Relaxed structures from a DFT study of interstitial Cu at the perfect 60° dislocation in Si (Fd-3m)

They can include metastable forms and reference structures, such as a clean host or a free molecule. Learned potentials proposed many of the starting structures, and made any amorphous part.

The defect in the dipole's cell (CuSi576, charge -1), relaxed in r2SCAN:
577
Lattice="18.2425 -18.9558 -1.0481 21.6862 18.9558 0.6063 0 0 15.3992" pbc="T T T"
Si 23.819 -0.4 -0.181
Si 25.961 0.449 -0.184
Si 17.616 -2.762 -0.062
Cu 30.036 -1.062 -0.091
Si 19.847 -16.196 0.006
Si 22.122 -15.39 0.019
Si 20.047 -6.718 0.049
Si 22.257 -5.921 0.047
Si 15.468 -3.6 0.005
Si 22.091 -3.557 -0.035
Si 24.296 -2.737 -0.015
Si 15.537 -15.418 0.062
Si 15.667 -13.073 0.132
Si 22.289 -13.025 0.069
Si 24.557 -12.26 0.11
Si 17.868 -12.241 0.085
Si 17.9 -9.885 0.104
Si 24.599 -9.867 0.107
Si 20.108 -9.079 0.08
Si 13.495 -6.839 0.143
Si 26.84 -6.634 0.119
Si 15.636 -5.953 0.085
Si 28.975 -3.257 0.121
Si 11.288 -3.181 0.141
Si 13.543 -9.159 0.173
Si 26.852 -9.064 0.165
Si 29.096 -5.739 0.176
Si 11.343 -9.892 0.34
Si 10.882 -0.932 0.328
Si 31.725 -2.622 0.361
Si 9.121 -6.144 0.48
Si 38.811 -0.43 0.508
Si 32.366 -0.29 0.477
Si 34.622 0.434 0.508
Si 6.905 -6.785 0.601
Si 9.132 -3.857 0.586
Si 35.011 2.757 0.728
Si 4.971 -2.74 0.753
Si 30.822 3.824 0.902
Si 33.038 6.754 0.878
Si 5.424 -0.404 0.965
Si 7.698 0.316 1.034
Si 1.147 0.423 0.97
Si 30.819 6.115 1.002
Si 8.401 2.623 1.131
Si 28.597 9.863 1.138
Si 29.073 0.826 1.211
Si 28.674 3.11 1.306
Si 10.838 3.292 1.34
Si 10.841 5.747 1.294
Si 26.445 6.806 1.329
Si 13.084 9.062 1.313
Si 26.399 9.129 1.302
Si 24.289 13.072 1.346
Si 17.674 5.91 1.431
Si 24.297 5.937 1.393
Si 13.09 6.637 1.358
Si 19.886 6.708 1.43
Si 19.832 9.071 1.399
Si 15.338 9.858 1.373
Si 22.042 9.879 1.374
Si 15.387 12.25 1.371
Si 22.084 12.238 1.392
Si 17.656 13.014 1.41
Si 24.438 15.425 1.414
Si 15.618 2.725 1.494
Si 22.308 2.749 1.541
Si 17.827 3.545 1.514
Si 24.459 3.586 1.476
Si 17.83 15.378 1.46
Si 20.105 16.19 1.473
Si 13.967 -0.459 1.673
Si 20.532 -0.412 1.726
Si 16.106 0.387 1.662
Si 22.709 0.407 1.736
Si 27.147 -0.297 1.789
Si 18.786 -15.391 1.944
Si 18.745 -3.567 1.879
Si 14.366 -2.81 1.925
Si 20.928 -2.759 1.87
Si 16.559 -16.24 1.968
Si 18.951 -13.034 2
Si 21.184 -12.229 1.995
Si 21.226 -9.864 2.004
Si 16.802 -9.097 2.035
Si 23.461 -9.075 2.022
Si 16.735 -6.745 2.011
Si 23.416 -6.698 1.984
Si 18.919 -5.927 1.966
Si 25.647 -5.883 2.024
Si 12.354 -3.91 2.045
Si 25.503 -3.504 1.954
Si 27.726 -2.61 2.029
Si 14.598 -12.265 2.066
Si 14.619 -9.928 2.094
Si 27.975 -9.915 2.108
Si 30.224 -6.608 2.133
Si 12.43 -6.193 2.121
Si 32.514 -5.891 2.245
Si 10.239 -9.17 2.303
Si 32.67 -3.512 2.333
Si 31.239 0.704 2.299
Si 10.224 -6.868 2.364
Si 35.001 -2.764 2.351
Si 35.542 -0.443 2.446
Si 5.856 -5.96 2.549
Si 8.111 -2.949 2.546
Si 37.795 0.384 2.454
Si 5.922 -3.631 2.645
Si 33.998 3.609 2.674
Si 10.836 -0.9 2.773
Si 31.79 2.939 2.773
Si 34.077 5.94 2.775
Si 2.188 -0.392 2.895
Si 4.47 0.417 2.934
Si 8.557 -0.666 2.954
Si 4.964 2.75 2.992
Si 29.725 6.819 2.976
Si 29.699 9.124 3.034
Si 7.304 3.474 3.058
Si 7.427 5.864 3.091
Si 27.564 6.021 3.226
Si 9.711 6.606 3.195
Si 11.958 9.912 3.214
Si 25.308 9.933 3.22
Si 12.145 2.625 3.32
Si 27.665 3.685 3.345
Si 14.282 5.877 3.304
Si 16.516 6.689 3.343
Si 23.19 6.729 3.317
Si 16.477 9.068 3.307
Si 23.133 9.084 3.292
Si 18.714 9.856 3.323
Si 18.763 12.222 3.333
Si 25.335 12.262 3.255
Si 21 13.03 3.328
Si 25.558 2.8 3.42
Si 14.391 3.494 3.382
Si 21.174 3.559 3.446
Si 21.006 5.917 3.361
Si 21.175 15.389 3.387
Si 23.414 16.229 3.368
Si 12.68 0.304 3.499
Si 18.99 2.748 3.461
Si 17.215 -0.423 3.629
Si 19.379 0.401 3.623
Si 23.907 -0.392 3.69
Si 26.068 0.494 3.709
Si 22.09 -3.554 3.819
Si 17.625 -2.766 3.795
Si 24.3 -2.739 3.848
Si 19.848 -16.192 3.858
Si 15.501 -15.435 3.9
Si 22.12 -15.383 3.869
Si 22.287 -13.02 3.918
Si 17.859 -12.25 3.933
Si 20.106 -9.082 3.928
Si 20.047 -6.718 3.896
Si 15.637 -5.958 3.94
Si 22.259 -5.92 3.897
Si 15.479 -3.603 3.85
Si 11.21 -3.001 3.854
Si 15.653 -13.081 3.971
Si 24.554 -12.258 3.957
Si 17.896 -9.89 3.953
Si 24.598 -9.868 3.955
Si 26.85 -9.071 4.014
Si 13.509 -6.876 4.048
Si 26.837 -6.648 3.97
Si 29.084 -5.761 4.032
Si 29.073 -3.315 3.983
Si 13.549 -9.186 4.053
Si 11.343 -9.91 4.196
Si 31.5 -2.642 4.204
Si 32.107 -0.321 4.234
Si 9.13 -6.099 4.317
Si 34.44 0.403 4.329
Si 6.915 -6.757 4.442
Si 9.123 -3.799 4.41
Si 38.822 -0.435 4.367
Si 4.997 -2.742 4.619
Si 34.962 2.726 4.564
Si 33.031 6.736 4.737
Si 1.137 0.43 4.815
Si 30.822 3.779 4.775
Si 5.525 -0.417 4.856
Si 30.815 6.078 4.863
Si 7.869 0.293 4.972
Si 8.433 2.629 4.991
Si 28.6 9.888 4.982
Si 10.847 5.751 5.148
Si 26.435 6.841 5.118
Si 26.397 9.157 5.118
Si 10.853 3.3 5.198
Si 24.298 5.945 5.238
Si 13.093 6.639 5.208
Si 13.083 9.065 5.162
Si 19.832 9.07 5.25
Si 15.338 9.855 5.224
Si 22.043 9.88 5.224
Si 15.387 12.243 5.226
Si 22.086 12.24 5.244
Si 24.296 13.067 5.206
Si 15.607 2.726 5.341
Si 28.734 2.969 5.312
Si 24.449 3.593 5.331
Si 17.671 5.907 5.283
Si 19.884 6.706 5.282
Si 17.656 13.01 5.261
Si 17.836 15.372 5.318
Si 24.454 15.423 5.277
Si 20.107 16.187 5.323
Si 22.302 2.755 5.384
Si 17.823 3.54 5.364
Si 13.834 -0.503 5.495
Si 16.001 0.377 5.496
Si 20.541 -0.413 5.56
Si 22.703 0.412 5.556
Si 18.749 -3.571 5.734
Si 20.93 -2.76 5.722
Si 27.249 -0.319 5.687
Si 16.54 -16.238 5.811
Si 18.775 -15.397 5.792
Si 21.18 -12.233 5.846
Si 23.415 -6.701 5.836
Si 18.926 -5.929 5.817
Si 12.281 -3.741 5.808
Si 25.534 -3.506 5.797
Si 14.367 -2.812 5.762
Si 18.944 -13.038 5.85
Si 14.612 -12.283 5.922
Si 21.224 -9.867 5.855
Si 16.806 -9.097 5.886
Si 23.46 -9.079 5.872
Si 16.743 -6.743 5.861
Si 12.383 -6.066 5.937
Si 25.648 -5.888 5.875
Si 27.782 -2.639 5.861
Si 14.635 -9.956 5.954
Si 27.975 -9.915 5.959
Si 30.225 -6.615 5.983
Si 10.243 -9.149 6.144
Si 32.511 -5.879 6.09
Si 32.638 -3.492 6.13
Si 10.216 -6.845 6.204
Si 34.98 -2.762 6.188
Si 35.489 -0.433 6.249
Si 31.39 0.644 6.235
Si 37.766 0.385 6.285
Si 5.874 -5.957 6.406
Si 8.173 -2.95 6.42
Si 29.108 0.873 6.403
Si 5.967 -3.624 6.51
Si 34.028 3.611 6.534
Si 31.838 2.927 6.635
Si 34.091 5.939 6.629
Si 2.169 -0.39 6.726
Si 4.431 0.427 6.744
Si 4.963 2.754 6.834
Si 29.717 6.845 6.814
Si 8.76 -0.724 6.912
Si 7.303 3.487 6.899
Si 7.425 5.872 6.937
Si 29.703 9.146 6.874
Si 9.71 6.61 7.044
Si 27.585 3.885 7.119
Si 27.511 6.168 7.051
Si 23.139 9.087 7.142
Si 11.959 9.908 7.069
Si 25.326 9.908 7.077
Si 25.353 12.248 7.109
Si 12.148 2.594 7.179
Si 14.388 3.484 7.236
Si 14.278 5.87 7.156
Si 21.014 5.916 7.211
Si 16.513 6.684 7.194
Si 23.198 6.735 7.166
Si 16.475 9.063 7.158
Si 18.711 9.854 7.173
Si 18.76 12.22 7.184
Si 20.996 13.027 7.178
Si 21.168 15.386 7.237
Si 23.401 16.231 7.211
Si 18.993 2.749 7.31
Si 25.567 2.796 7.253
Si 21.178 3.557 7.298
Si 17.21 -0.418 7.445
Si 12.744 0.278 7.425
Si 23.821 -0.399 7.518
Si 19.386 0.401 7.453
Si 25.961 0.446 7.511
Si 17.613 -2.761 7.637
Si 19.844 -16.198 7.707
Si 22.121 -15.393 7.719
Si 20.047 -6.72 7.749
Si 22.257 -5.922 7.747
Si 15.466 -3.599 7.705
Si 22.099 -3.558 7.665
Si 24.308 -2.737 7.685
Si 15.513 -15.438 7.764
Si 15.657 -13.087 7.832
Si 22.287 -13.027 7.769
Si 24.555 -12.263 7.81
Si 17.86 -12.249 7.786
Si 17.897 -9.891 7.804
Si 24.598 -9.87 7.807
Si 20.106 -9.082 7.78
Si 13.496 -6.837 7.843
Si 26.842 -6.647 7.82
Si 15.637 -5.952 7.784
Si 29.095 -3.305 7.84
Si 11.288 -3.18 7.841
Si 13.545 -9.155 7.872
Si 26.851 -9.071 7.866
Si 29.091 -5.758 7.884
Si 11.346 -9.887 8.039
Si 10.883 -0.932 8.027
Si 31.537 -2.639 8.053
Si 9.121 -6.143 8.18
Si 38.808 -0.43 8.21
Si 32.254 -0.338 8.151
Si 34.528 0.388 8.214
Si 6.906 -6.784 8.302
Si 9.131 -3.856 8.286
Si 34.982 2.721 8.425
Si 4.974 -2.741 8.452
Si 30.815 3.836 8.592
Si 33.04 6.762 8.576
Si 5.426 -0.405 8.665
Si 7.7 0.315 8.733
Si 1.147 0.42 8.67
Si 30.823 6.122 8.698
Si 8.401 2.623 8.831
Si 28.598 9.863 8.839
Si 29.059 0.907 8.851
Si 28.657 3.157 9.021
Si 10.839 3.292 9.04
Si 10.842 5.746 8.994
Si 26.441 6.817 9.026
Si 13.084 9.06 9.013
Si 26.397 9.136 9.002
Si 24.292 13.069 9.044
Si 17.674 5.911 9.131
Si 24.296 5.941 9.091
Si 13.091 6.636 9.058
Si 19.886 6.709 9.129
Si 19.832 9.071 9.098
Si 15.338 9.857 9.073
Si 22.043 9.879 9.073
Si 15.384 12.249 9.071
Si 22.085 12.238 9.091
Si 17.654 13.015 9.11
Si 24.441 15.423 9.113
Si 15.618 2.726 9.194
Si 22.309 2.751 9.238
Si 17.827 3.546 9.213
Si 24.458 3.589 9.168
Si 17.824 15.38 9.16
Si 20.103 16.189 9.173
Si 13.967 -0.458 9.373
Si 20.53 -0.411 9.424
Si 16.105 0.388 9.362
Si 22.706 0.408 9.43
Si 27.188 -0.289 9.455
Si 18.782 -15.393 9.643
Si 18.744 -3.568 9.576
Si 25.539 -3.495 9.641
Si 14.365 -2.81 9.625
Si 20.926 -2.759 9.563
Si 16.553 -16.243 9.667
Si 18.949 -13.035 9.7
Si 21.182 -12.23 9.695
Si 21.227 -9.864 9.704
Si 16.8 -9.099 9.734
Si 23.462 -9.074 9.721
Si 16.734 -6.746 9.71
Si 23.419 -6.695 9.683
Si 18.917 -5.927 9.665
Si 25.652 -5.879 9.72
Si 12.353 -3.91 9.745
Si 27.781 -2.606 9.699
Si 14.593 -12.269 9.765
Si 14.617 -9.932 9.793
Si 27.974 -9.919 9.809
Si 30.225 -6.621 9.833
Si 12.431 -6.193 9.82
Si 32.512 -5.887 9.944
Si 10.239 -9.168 10.003
Si 32.638 -3.504 9.984
Si 34.981 -2.767 10.046
Si 31.187 0.7 9.966
Si 10.225 -6.866 10.064
Si 35.528 -0.445 10.131
Si 8.111 -2.949 10.247
Si 37.785 0.38 10.153
Si 5.856 -5.961 10.25
Si 5.923 -3.631 10.346
Si 33.986 3.602 10.366
Si 10.836 -0.9 10.474
Si 31.781 2.922 10.45
Si 34.073 5.933 10.471
Si 2.191 -0.394 10.594
Si 4.472 0.415 10.634
Si 8.558 -0.666 10.655
Si 4.965 2.749 10.692
Si 29.727 6.817 10.675
Si 29.701 9.123 10.736
Si 7.304 3.472 10.758
Si 7.426 5.862 10.791
Si 27.556 6.051 10.934
Si 9.71 6.603 10.896
Si 11.959 9.904 10.919
Si 25.307 9.934 10.923
Si 12.145 2.625 11.02
Si 27.65 3.724 11.044
Si 14.282 5.877 11.005
Si 16.517 6.689 11.043
Si 23.191 6.73 11.016
Si 16.477 9.067 11.007
Si 23.133 9.084 10.992
Si 18.715 9.855 11.023
Si 18.764 12.222 11.031
Si 25.335 12.263 10.957
Si 21.001 13.029 11.027
Si 25.557 2.807 11.111
Si 14.391 3.494 11.083
Si 21.174 3.559 11.145
Si 21.006 5.917 11.061
Si 21.179 15.388 11.084
Si 23.418 16.227 11.066
Si 12.68 0.304 11.2
Si 18.991 2.748 11.16
Si 17.215 -0.423 11.329
Si 19.379 0.401 11.322
Si 23.912 -0.387 11.377
Si 26.074 0.5 11.368
Si 15.479 -3.604 11.55
Si 22.09 -3.553 11.507
Si 17.625 -2.767 11.493
Si 24.299 -2.735 11.523
Si 19.849 -16.192 11.556
Si 15.5 -15.434 11.6
Si 22.121 -15.383 11.568
Si 22.288 -13.02 11.617
Si 17.859 -12.249 11.633
Si 20.106 -9.081 11.627
Si 20.047 -6.718 11.594
Si 15.635 -5.959 11.64
Si 22.259 -5.919 11.593
Si 11.21 -3.001 11.555
Si 15.652 -13.081 11.67
Si 24.555 -12.257 11.656
Si 17.896 -9.89 11.652
Si 24.598 -9.867 11.654
Si 26.85 -9.071 11.714
Si 13.508 -6.878 11.747
Si 26.837 -6.647 11.667
Si 29.084 -5.759 11.727
Si 29.075 -3.311 11.681
Si 13.547 -9.19 11.751
Si 11.34 -9.915 11.895
Si 31.504 -2.642 11.89
Si 32.099 -0.317 11.899
Si 9.13 -6.098 12.017
Si 34.437 0.405 12.017
Si 6.915 -6.758 12.143
Si 9.123 -3.798 12.111
Si 38.826 -0.436 12.06
Si 4.997 -2.741 12.32
Si 34.961 2.725 12.255
Si 33.028 6.729 12.434
Si 1.139 0.43 12.512
Si 30.832 3.757 12.465
Si 5.525 -0.416 12.557
Si 30.813 6.065 12.563
Si 7.869 0.294 12.672
Si 8.433 2.629 12.692
Si 28.6 9.887 12.683
Si 10.847 5.751 12.849
Si 26.431 6.849 12.829
Si 26.394 9.163 12.826
Si 10.853 3.3 12.898
Si 24.298 5.945 12.938
Si 13.094 6.639 12.91
Si 13.084 9.064 12.865
Si 19.832 9.07 12.95
Si 15.339 9.855 12.924
Si 22.043 9.879 12.925
Si 15.389 12.243 12.919
Si 22.086 12.24 12.944
Si 24.296 13.067 12.907
Si 15.608 2.725 13.041
Si 28.732 2.99 12.996
Si 24.449 3.591 13.027
Si 17.671 5.907 12.983
Si 19.884 6.705 12.982
Si 17.658 13.009 12.959
Si 17.842 15.371 13.001
Si 24.454 15.423 12.979
Si 20.11 16.186 13.018
Si 22.301 2.755 13.083
Si 17.824 3.54 13.064
Si 13.835 -0.504 13.195
Si 16.002 0.376 13.196
Si 22.709 0.413 13.25
Si 20.545 -0.412 13.257
Si 18.75 -3.571 13.431
Si 20.932 -2.759 13.416
Si 27.213 -0.31 13.36
Si 16.548 -16.234 13.507
Si 18.78 -15.393 13.49
Si 18.948 -13.036 13.549
Si 21.182 -12.231 13.545
Si 23.411 -6.702 13.534
Si 18.926 -5.929 13.516
Si 12.282 -3.743 13.508
Si 25.493 -3.512 13.48
Si 14.368 -2.813 13.462
Si 27.719 -2.63 13.517
Si 14.61 -12.285 13.621
Si 21.224 -9.866 13.554
Si 16.805 -9.098 13.585
Si 23.459 -9.079 13.571
Si 16.743 -6.744 13.56
Si 12.382 -6.069 13.637
Si 25.643 -5.889 13.57
Si 14.633 -9.958 13.653
Si 27.976 -9.911 13.659
Si 30.229 -6.604 13.678
Si 10.242 -9.153 13.843
Si 32.518 -5.88 13.786
Si 32.681 -3.496 13.789
Si 10.215 -6.848 13.903
Si 35.008 -2.758 13.879
Si 35.509 -0.43 13.928
Si 31.415 0.631 13.918
Si 37.779 0.389 13.979
Si 5.873 -5.956 14.105
Si 8.172 -2.949 14.12
Si 29.09 0.857 14.078
Si 5.966 -3.623 14.21
Si 34.03 3.603 14.23
Si 31.833 2.926 14.344
Si 34.086 5.934 14.327
Si 2.168 -0.388 14.425
Si 4.43 0.43 14.444
Si 4.964 2.756 14.534
Si 29.718 6.836 14.514
Si 8.759 -0.723 14.613
Si 7.304 3.489 14.599
Si 7.426 5.875 14.636
Si 29.703 9.14 14.574
Si 9.71 6.613 14.745
Si 27.587 3.864 14.823
Si 27.514 6.155 14.753
Si 23.138 9.086 14.843
Si 11.959 9.915 14.771
Si 25.324 9.911 14.783
Si 25.352 12.25 14.812
Si 12.148 2.593 14.879
Si 14.388 3.483 14.936
Si 14.279 5.869 14.856
Si 21.014 5.915 14.912
Si 16.513 6.684 14.894
Si 23.198 6.733 14.867
Si 16.475 9.063 14.857
Si 18.711 9.853 14.873
Si 18.761 12.219 14.883
Si 20.995 13.026 14.877
Si 21.167 15.385 14.935
Si 23.399 16.233 14.91
Si 18.993 2.747 15.01
Si 25.558 2.794 14.955
Si 21.178 3.555 14.999
Si 17.213 -0.419 15.144
Si 12.744 0.277 15.124
Si 19.389 0.4 15.152
